Relaxed point defects in Sr2Ga2O5 (Pbca)

Each is one defect in a periodic cell, named by the atoms that it adds and removes. Nearby atoms may have rearranged, and its site needn't be the most stable one. Unless it was free, the lattice is the bulk crystal's, which may come from another functional.

One interstitial O atom (Ga16O41Sr16), relaxed in r2SCAN with the lattice free:
73
Lattice="-9.566 0.0123 -0.0034 -9.5694 0.0033 -10.1209 -19.1185 -10.6788 -0.0165" pbc="T T T"
Sr -28.635 -8.049 -10.112
Sr -14.408 -2.695 -10.082
Sr -19.07 -2.484 -10.071
O -31.013 -7.197 -9.953
O -21.557 -1.853 -9.986
Ga -21.337 -5.384 -9.781
Ga -12.096 -0.047 -9.773
O -16.548 -1.098 -9.28
O -29.665 -10.065 -8.933
O -26.817 -6.13 -8.887
O -22.855 -4.68 -8.904
O -19.934 -4.647 -8.762
O -32.621 -10.018 -8.742
O -16.38 -0.229 -8.106
Ga -18.726 -5.675 -7.806
O -23.988 -7.397 -7.748
Sr -31.082 -8.263 -7.555
Sr -26.309 -8.314 -7.636
Sr -21.496 -2.894 -7.559
Sr -16.708 -2.852 -7.552
O -19.079 -2.02 -7.602
O -28.78 -7.389 -7.471
Ga -23.517 -5.657 -7.453
Ga -14.544 -0.241 -7.516
O -14.262 -2.028 -7.447
Ga -9.959 -0.275 -7.357
O -15.164 -4.664 -6.484
O -11.613 -0.516 -6.473
O -22.016 -6.034 -6.368
O -27.889 -9.977 -6.349
O -18.059 -4.714 -6.333
O -24.815 -10.001 -6.076
Ga -16.542 -5.389 -5.436
Ga -7.318 -0.026 -5.36
O -26.226 -7.184 -5.223
O -16.783 -1.837 -5.159
Sr -23.818 -7.946 -5.092
Sr -19.141 -2.773 -5.066
Sr -19.09 -7.885 -5.042
O -12.001 -3.434 -4.958
Sr -14.374 -2.625 -4.981
O -21.449 -8.758 -4.893
Ga -30.936 -10.572 -4.769
Ga -21.667 -5.239 -4.745
O -20.133 -5.893 -3.877
O -26.778 -9.924 -3.751
O -16.202 -4.617 -3.795
O -10.416 -0.664 -3.778
O -13.284 -0.624 -3.833
O -23.043 -5.942 -3.681
Ga -28.363 -10.308 -2.826
O -23.966 -8.575 -2.68
Ga -14.701 -4.996 -2.692
Sr -16.742 -7.727 -2.63
O -9.489 -3.263 -2.625
Sr -7.16 -2.455 -2.585
Sr -21.524 -7.681 -2.478
Sr -11.907 -2.389 -2.46
Ga -23.491 -10.316 -2.416
O -19.235 -8.592 -2.439
O -14.244 -3.259 -2.385
Ga -19.512 -4.991 -2.347
O -5.621 -0.651 -1.495
O -18.278 -6.016 -1.442
O -8.6 -0.623 -1.378
O -22.011 -9.952 -1.297
O -15.365 -5.986 -1.252
O -11.51 -4.716 -1.349
Ga -26.185 -10.582 -0.631
Ga -16.898 -5.314 -0.374
O -16.667 -8.846 -0.206
O -7.223 -3.525 -0.176
Sr -23.855 -7.973 -0.05
